Relaxed structures: amorphous Si32Al28B20Zn20 oxide

A learned potential made each cell by melting and quenching, and DFT then relaxed it at 0 K.

A cell of the glass, with its volume free (Al11B7O61Si13Zn8), relaxed in r2SCAN+rVV10:
100
Lattice="10.8161 0 0 0 10.8161 0 0 0 10.8161" pbc="T T T"
O 2.857 8.732 0.047
O 7.956 6.512 0.109
O 10.477 1.669 0.183
O 0.824 4.193 0.486
Al 8.704 1.632 0.662
O 4.542 3.059 0.798
Si 2.612 7.294 0.823
O 7.094 8.914 0.968
B 7.563 6.594 1.304
Al 10.783 3.002 1.363
O 8.858 0.122 1.476
O 3.863 6.879 1.727
O 1.234 7.428 1.672
O 9.06 2.858 1.922
Si 7.717 9.977 2.037
O 4.594 9.526 2.053
Si 4.358 2.839 2.37
O 7.261 6.545 2.512
O 6.573 0.215 2.703
O 4.129 1.268 2.658
O 0.808 2.314 2.75
B 0.662 7.931 2.788
O 10.729 9.1 2.82
O 3.1 3.657 2.93
Al 4.274 8.032 2.923
Zn 0.079 0.284 3.012
Si 4.95 10.755 2.985
O 5.764 3.212 3.082
O 8.219 9.258 3.366
O 2.739 8.444 3.705
Zn 8.325 2.75 3.812
Si 1.762 3.221 3.757
B 6.144 4.311 3.812
O 0.288 7.198 3.945
O 1.815 10.695 3.952
O 5.357 5.396 4.054
Al 9.582 8.34 4.128
O 7.448 4.46 4.217
O 5.576 7.91 4.156
O 1.048 4.548 4.259
O 9.517 0.88 4.379
Al 6.945 6.41 4.396
B 2.24 9.452 4.423
O 4.769 10.34 4.572
Zn 7.505 10.782 4.572
O 8.47 7.181 4.849
O 2.227 2.291 5
Al 1.017 6.038 5.14
O 7.068 1.771 5.233
Si 5.381 9.006 5.401
Al 1.977 0.601 5.634
O 9.807 9.384 5.623
Zn 4.35 5.842 5.738
O 2.129 9.468 5.812
Si 9.882 0.206 5.867
O 2.559 6.604 5.875
O 6.824 9.514 5.898
O 6.338 6.359 6.242
O 0.449 0.686 6.447
Zn 3.518 2.752 6.4
Zn 8.291 8.336 6.442
O 10.752 5.972 6.519
O 4.46 8.344 6.512
O 4.533 4.176 6.686
Si 7.344 1.514 6.81
O 8.658 0.547 6.878
O 3.211 0.961 6.881
Al 2.728 8.168 6.893
O 7.723 2.971 7.538
B 6.814 6.436 7.502
O 6.185 0.928 7.744
O 7.779 7.351 7.946
Zn 5.845 3.938 7.987
Si 0.399 6.274 8.015
O 1.367 7.638 8.002
O 3.103 9.398 8.406
Al 2.913 0.397 8.461
O 10.062 2.184 8.568
O 6.622 5.566 8.556
O 1.081 4.965 8.694
Si 8.716 3.027 8.877
O 10.064 6.924 9.025
Zn 0.092 8.738 9.015
O 8.997 4.531 9.242
O 1.622 1.145 9.273
Al 8.388 6.166 9.253
Al 5.85 1.098 9.441
O 5.124 2.73 9.401
O 10.288 10.394 9.372
Si 0.045 1.077 9.468
O 4.179 0.24 9.751
Si 3.925 9.384 9.844
O 3.071 3.787 9.859
O 7.86 2.193 10.037
Si 1.782 4.747 10.142
O 5.411 8.765 10.062
B 4.203 3.219 10.314
O 2.37 6.207 10.494
O 6.615 10.81 10.552
B 6.362 9.499 10.763

A cell of the glass, with its volume free (Al11B9O62Si12Zn8), relaxed in r2SCAN+rVV10:
102
Lattice="10.8485 0 0 0 10.8485 0 0 0 10.8485" pbc="T T T"
O 6.538 6.218 0.03
O 9.317 6.866 0.011
O 6.655 1.215 0.247
O 1.579 1.952 0.179
Si 10.05 10.365 0.229
O 3.818 2.885 0.297
O 1.883 6.695 0.573
Al 7.041 10.282 0.818
O 5.289 9.92 0.928
O 10.368 0.825 1.105
O 8.484 3.068 1.326
O 10.249 5.052 1.25
O 10.384 9.07 1.26
Si 6.333 6.984 1.445
O 7.378 8.34 1.374
Al 9.101 7.856 1.508
Si 0.878 1.629 1.626
O 4.786 7.272 1.641
Al 7.204 1.979 1.738
Al 3.125 6.932 1.801
Si 9.696 3.773 2.079
Zn 3.805 3.542 2.167
Zn 1.101 9.165 2.266
O 7.547 0.276 2.375
O 0.139 2.852 2.388
O 1.488 0.21 2.472
O 5.588 2.694 2.487
O 2.511 2.137 2.566
O 3.056 5.348 2.671
O 6.959 6.164 2.696
O 2.411 8.099 2.922
B 2.627 0.872 2.984
O 9.285 7.391 3.207
O 9.196 4.242 3.583
O 3.579 0.248 3.676
O 7.438 2.611 3.751
B 6.035 2.823 3.77
O 0.697 5.818 4.012
Al 7.504 10.656 4.043
Si 2.239 5.453 4.112
Al 7.654 7.006 4.057
O 7.196 8.872 4.224
B 8.27 3.602 4.33
Al 10.232 6.76 4.584
O 6.009 0.391 4.75
O 2.436 3.97 4.657
O 5.271 3.178 4.812
Zn 2.576 8.309 4.858
Si 4.512 10.781 4.944
O 4.542 9.108 5.004
O 8.817 0.256 5.058
O 3.024 6.446 5.185
O 6.096 6.924 5.184
O 0.343 8.092 5.287
Si 6.054 8.531 5.366
O 8.674 6.381 5.48
O 8.024 3.861 5.614
O 1.54 10.036 5.605
O 1.658 1.862 5.655
B 0.345 9.31 5.853
Si 2.183 3.349 6.107
Zn 4.574 6.081 6.211
B 9.382 0.109 6.268
O 3.737 0.393 6.281
Si 2.123 0.529 6.433
Si 5.245 3.29 6.479
O 10.205 9.882 6.569
Al 7.693 5.305 6.735
O 3.653 3.357 6.828
O 5.887 4.791 6.785
O 6.524 9.009 6.797
Zn 7.852 2.287 6.978
O 1.138 4.158 7.023
O 6.02 2.147 7.242
O 9.236 1.04 7.268
O 1.591 0.757 7.915
O 4.61 7.221 7.882
O 2.376 8.752 7.911
O 8.337 4.031 7.952
O 7.465 6.634 8.187
Al 6.239 7.982 8.155
Zn 10.632 1.087 8.621
Al 0.929 4.149 8.736
Si 3.241 7.669 8.688
O 10.317 3.114 9.014
B 9.191 3.901 8.972
O 2.365 6.336 9.067
Zn 2.097 10.23 9.196
O 2.319 3.561 9.491
O 6.065 9.02 9.515
O 0.198 10.387 9.797
O 3.906 10.807 9.769
O 0.395 5.534 9.912
Al 7.889 6.245 9.864
O 8.986 4.821 9.991
B 1.606 6.246 10.213
O 3.651 8.293 10.16
Si 4.748 9.504 10.334
Zn 4.901 1.435 10.557
B 2.575 2.807 10.558
O 8.529 10.146 10.705
B 10.025 5.551 10.831

A cell of the glass, with its volume free (Al11B7O61Si13Zn8), relaxed in r2SCAN+rVV10:
100
Lattice="10.8218 0 0 0 10.8218 0 0 0 10.8218" pbc="T T T"
B 8.259 6.948 0.148
O 3.75 7.98 0.097
O 4.729 5.264 0.201
O 9.135 8.135 0.177
O 1.859 6.113 0.328
Al 1.039 0.025 0.733
B 3.09 9.004 0.707
Al 3.476 6.397 0.828
O 8.697 1.473 0.892
Al 5.062 3.675 0.896
O 1.419 3.525 1.018
O 7.182 6.994 1.001
O 6.637 3.094 1.185
Al 2.738 2.512 1.32
O 9.793 4.422 1.277
O 10.558 9.972 1.465
Si 9.765 8.634 1.68
O 2.101 0.967 1.799
Si 7.523 1.955 1.896
O 3.249 9.355 2.027
Si 0.282 3.94 2.057
O 5.529 8.724 2.195
O 6.583 0.682 2.321
O 3.982 3.347 2.255
O 10.684 7.46 2.266
Si 6.891 7.906 2.325
O 3.491 6.251 2.511
O 8.337 8.763 2.496
B 4.355 9.145 2.912
O 0.006 2.629 3.003
O 0.768 5.088 3.098
O 8.213 2.399 3.306
Si 0.239 6.548 3.568
Zn 2.275 0.736 3.676
Si 6.184 0.184 3.822
O 6.977 7.245 3.788
O 4.624 10.364 3.791
Si 3.158 6.774 3.964
Si 9.644 2.47 4.106
Zn 3.612 3.973 4.058
O 3.924 8.229 4.091
O 1.597 7.088 4.321
O 9.723 6.496 4.451
O 7.097 9.914 4.494
Al 8.184 8.502 4.561
O 3.086 2.203 4.663
O 9.761 9.277 4.711
O 5.945 1.505 4.768
O 10.007 1.108 4.89
O 3.924 5.681 4.924
O 2.242 10.177 4.973
O 9.515 3.722 5.079
Zn 5.875 6.455 5.277
O 7.126 5.005 5.366
Al 8.862 5.334 5.45
Al 4.415 1.685 5.64
Zn 6.927 3.138 5.645
Al 3.859 9.362 5.579
Si 9.872 10.525 5.703
O 7.938 7.676 6.141
B 1.623 9.877 6.182
O 5.129 8.194 6.297
O 5.014 3.126 6.459
O 4.282 0.157 6.592
O 0.431 10.346 6.601
O 8.639 10.553 6.735
O 2.492 9.097 6.924
O 7.934 2.389 7.11
O 9.416 5.373 7.12
B 8.179 8.226 7.345
Zn 9.093 3.671 7.745
Al 7.807 0.814 7.781
B 4.802 3.31 7.792
Si 5.589 8.143 7.861
Zn 10.434 6.65 8.001
O 9.386 8.26 7.999
O 7.11 8.7 8.14
Si 4.724 0.01 8.201
O 6.166 0.63 8.31
O 3.693 2.608 8.279
O 5.44 6.741 8.53
O 5.562 4.028 8.62
O 4.601 9.25 8.586
O 1.237 7.288 8.823
O 2.986 5.326 8.897
Zn 2.479 8.74 8.923
Al 4.684 5.393 9.233
O 8.749 0.473 9.304
O 3.728 0.601 9.36
O 0.262 5.022 9.373
B 3.745 1.964 9.476
Zn 9.068 9.415 9.455
Si 1.636 5.875 9.588
O 9.312 3.048 9.653
O 8.568 5.948 10.161
Si 9.5 1.552 10.316
O 0.208 1.082 10.446
Al 9.714 4.634 10.398
O 3.883 2.55 10.72
O 2.125 9.663 10.751

A cell of the glass, with its volume free (Al11B9O61Si12Zn7), relaxed in r2SCAN+rVV10:
100
Lattice="10.882 0 0 0 10.882 0 0 0 10.882" pbc="T T T"
O 6.211 4.822 0.208
O 2.534 6.999 0.168
O 10.188 7.073 0.363
O 0.251 2.945 0.587
Al 7.132 3.304 0.702
Al 3.716 8.307 0.723
O 7.69 6.794 0.83
O 5.107 7.248 0.891
Al 0.919 6.74 0.991
Si 6.247 6.223 1.267
O 8.635 3.747 1.375
Si 8.877 0.283 1.477
Si 10.023 3.016 1.724
O 7.38 0.709 1.906
O 5.978 2.603 1.858
O 0.922 8.354 1.877
O 9.814 1.449 2.104
Zn 9.8 8.111 2.141
B 6.197 1.268 2.247
O 3.191 8.963 2.265
O 9.446 9.913 2.292
O 1.06 5.879 2.533
O 3.227 2.059 2.67
O 6.153 5.507 2.73
B 1.903 8.936 2.652
O 5.345 0.551 3.028
Zn 4.634 3.879 2.973
O 10.665 3.7 3.059
O 9.329 6.644 3.151
Zn 1.574 2.732 3.364
O 2.856 4.311 3.711
Al 10.382 5.36 3.689
Si 4.141 1.37 3.795
Si 2.145 5.752 3.784
Zn 10.585 10.521 3.793
O 3.214 6.889 3.911
O 1.489 9.553 3.861
Zn 7.63 6.251 3.958
O 0.538 1.303 4.435
O 5.036 2.571 4.564
Zn 4.724 7.682 4.614
O 6.639 7.782 4.711
O 3.317 0.626 4.914
O 0.857 5.643 4.884
O 9.129 9.548 4.88
O 9.041 5.024 4.958
Al 2.578 9.99 5.194
O 7.915 2.655 5.284
Al 7.456 9.108 5.486
B 0.091 1.728 5.651
O 3.979 9.061 5.726
Al 6.259 2.587 5.781
O 10.521 3.019 5.82
Si 9.038 3.659 5.822
O 10.78 8.104 5.838
B 9.631 8.717 5.879
O 6.642 10.45 6.156
Al 0.609 6.62 6.356
O 2.227 7.057 6.625
O 0.046 0.881 6.716
O 6.092 4.062 6.741
O 4.55 5.815 6.894
O 8.592 8.552 6.851
O 2.038 10.064 6.975
B 6.849 0.302 7.259
O 6.44 1.616 7.278
Al 3.754 9.415 7.443
O 8.741 4.016 7.452
B 5.304 4.868 7.466
O 10.615 5.865 7.617
Si 3.351 6.666 7.645
Si 0.808 10.834 7.813
Zn 7.173 3.184 8.337
O 3.99 7.944 8.335
O 4.594 10.65 8.272
O 10.562 9.838 8.356
O 7.671 10.766 8.351
Si 9.762 4.865 8.501
Al 8.904 9.373 8.453
O 2.727 5.612 8.697
O 5.446 4.662 8.868
O 1.48 0.834 8.971
O 10.545 3.748 9.305
O 8.715 5.635 9.502
B 2.296 1.759 9.608
O 8.422 8.265 9.655
O 1.908 3.051 9.794
Si 4.385 10.872 9.875
Al 7.356 0.649 9.99
O 3.538 1.393 10.038
O 7.298 2.436 10.065
B 5.124 4.745 10.186
B 0.68 3.608 10.3
Si 2.594 5.527 10.272
Si 8.764 6.947 10.477
O 3.624 9.624 10.524
O 5.826 0.182 10.561
O 8.816 0.121 10.767
O 3.931 4.757 10.802
O 1.137 5.078 10.783

A cell of the glass, with its volume free (Al11B7O61Si13Zn8), relaxed in r2SCAN+rVV10:
100
Lattice="11.1288 0 0 0 11.1288 0 0 0 11.1288" pbc="T T T"
O 10.542 9.838 0.025
O 3.503 4.434 0.057
O 5.303 8.429 0.24
O 2.308 9.361 0.208
O 9.153 0.991 0.362
Si 2.542 3.08 0.472
Al 5.302 2.62 0.609
B 9.367 2.276 0.708
O 3.7 1.981 0.883
B 4.461 5.056 0.918
O 1.635 6.907 1.048
O 6.434 1.414 1.117
Al 9.358 10.534 1.149
O 1.471 0.475 1.188
O 7.805 6.045 1.164
O 4.523 6.38 1.158
O 7.569 10.204 1.302
Al 11.097 4.265 1.449
Zn 3.258 11.089 1.449
O 5.365 4.173 1.473
O 10.233 2.712 1.644
O 1.554 3.475 1.665
Si 6.487 0.07 2.031
Al 5.094 8.574 1.983
O 5.028 10.416 1.957
Zn 0.556 1.501 2.516
Si 7.904 6.876 2.499
O 11.08 5.528 2.589
Si 1.126 6.612 2.556
O 9.841 10.957 2.718
O 9.148 7.844 2.832
O 6.56 7.905 2.762
O 3.869 8.252 3.133
O 0.584 7.971 3.246
Zn 5.934 4.513 3.389
O 2.384 6.054 3.427
O 6.799 0.591 3.522
B 6.815 1.984 3.734
O 8.071 2.607 3.684
O 7.465 5.873 3.763
O 5.719 2.72 3.888
Si 10.288 7.997 4.04
Si 3.51 6.997 4.073
O 0.685 0.607 4.166
Si 10.419 10.961 4.235
O 4.871 6.057 4.255
Al 6.289 7.081 4.366
B 8.766 2.929 4.807
O 10.265 9.432 4.78
O 9.781 3.768 4.861
O 10.05 6.822 5.073
O 9.439 0.705 5.215
O 3.121 7.572 5.521
O 6.451 8.147 5.634
Al 9.947 5.249 5.754
B 8.541 1.015 6.149
O 8.142 2.383 6.057
O 8.414 5.259 6.733
B 3.335 7.324 6.847
O 0.133 5.161 6.907
Zn 7.135 3.895 7.017
O 8.066 0.135 7.065
Si 6.039 8.147 7.184
O 4.593 7.434 7.411
O 2.334 6.905 7.639
O 5.905 9.705 7.639
O 5.421 3.774 7.724
O 5.869 1.222 7.78
O 1.184 2.332 7.786
Al 8.558 6.428 8.035
Si 6.744 11.023 7.977
Al 0.43 3.851 8.064
O 7.173 7.436 8.053
Al 0.681 6.499 8.213
O 10.122 7.128 8.311
Si 5.094 2.426 8.54
O 3.582 1.937 8.756
O 9.986 3.54 8.806
Si 1.977 1.681 9.008
O 1.342 5.011 9.054
Zn 3.1 5.637 9.235
O 1.535 0.205 9.459
O 7.172 10.91 9.548
O 8.298 5.383 9.561
O 0.94 7.678 9.76
O 5.792 2.569 10.044
Zn 10.142 8.22 10.021
Si 9.414 4.275 10.092
O 5.725 6.336 10.229
O 1.691 2.64 10.33
O 3.485 7.215 10.283
Zn 7.471 1.446 10.439
O 8.273 8.012 10.514
Zn 6.907 9.324 10.626
Al 7.407 6.489 10.658
Si 2.07 7.82 10.912
O 8.585 3.145 11.017
B 4.811 7.107 10.956
Al 1.045 10.573 10.955
O 10.478 4.906 11.092

A cell of the glass, with its volume free (Al10B8O59Si12Zn8), relaxed in r2SCAN+rVV10:
97
Lattice="10.6846 0 0 0 10.6846 0 0 0 10.6846" pbc="T T T"
O 0.49 2.08 0.266
O 1.474 4.566 0.427
Si 7.953 4.324 0.534
O 1.999 9.018 0.832
O 2.928 2.429 0.901
O 8.082 2.764 1.04
Al 10.675 5.198 0.953
O 8.138 8.676 0.979
O 4.43 6.927 1.072
O 10.604 6.962 1.115
Zn 8.649 6.983 1.568
O 5.198 3.227 1.661
Al 0.676 8.413 1.741
O 7.687 5.258 1.881
Si 3.89 2.496 2.208
Al 8.598 9.845 2.173
B 8.097 2.141 2.257
B 3.893 6.697 2.29
O 10.377 9.791 2.253
O 8.106 0.802 2.426
O 10.28 4.565 2.595
O 3.376 5.449 2.569
O 4.109 1.015 2.816
O 3.87 7.701 3.212
Al 8.638 4.733 3.321
O 1.239 7.767 3.333
Zn 0.629 0.254 3.449
O 8.147 2.926 3.437
O 3.109 3.313 3.5
B 2.8 4.688 3.533
O 9.197 6.646 3.521
Zn 0.393 6.037 3.661
O 8.054 9.043 3.743
O 2.529 9.879 3.909
Si 2.603 8.235 4.086
Si 3.834 0.202 4.203
O 1.892 5.092 4.475
Al 7.948 7.291 4.532
O 1.038 1.713 4.566
O 7.754 5.237 4.827
O 5.038 9.973 4.757
O 6.236 6.922 4.917
Zn 8.025 1.786 4.973
B 6.401 5.51 4.983
O 9.86 10.651 4.964
O 5.439 4.615 5.175
Si 8.566 9.73 5.158
Al 2.511 2.624 5.345
O 3.504 1.208 5.378
O 2.744 7.712 5.595
O 7.43 0.033 5.755
O 8.605 8.253 5.936
Zn 4.712 7.627 6.031
Al 0.155 1.264 6.07
O 9.319 2.22 6.345
O 3.436 3.856 6.28
Al 5.697 10.536 6.301
Zn 2.467 5.795 6.385
B 4.663 4.58 6.452
O 1.333 2.551 6.803
O 4.361 5.94 6.926
O 5.624 1.397 7.018
O 10.431 6.549 7.142
O 0.271 0.096 7.333
O 5.237 9.086 7.258
O 5.62 4.056 7.507
B 10.536 5.252 7.496
Al 9.038 7.522 7.534
O 9.411 4.487 7.59
O 1.153 4.751 7.675
Si 9.041 2.922 7.801
B 1.565 3.374 7.874
Si 5.933 2.525 8.09
O 7.563 2.639 8.274
Zn 6.322 5.649 8.513
O 7.71 6.937 8.451
O 9.312 8.976 8.457
Si 10.587 9.964 8.629
O 10.063 2.389 8.913
Si 5.125 8.925 8.921
O 1.122 9.008 9.02
O 2.082 2.965 9.054
O 5.124 7.265 9.289
O 3.674 9.428 9.438
O 5.232 2.322 9.503
O 6.342 9.702 9.535
O 2.589 7.066 9.847
Zn 7.812 8.581 9.771
O 10.162 0.227 9.897
B 10.425 1.562 9.941
Si 2.345 8.68 9.991
O 4.124 4.884 10.054
O 6.694 4.529 10.247
Si 4.025 6.448 10.244
Al 5.183 3.624 10.627
O 9.326 4.841 10.584
Si 1.769 3.074 10.659
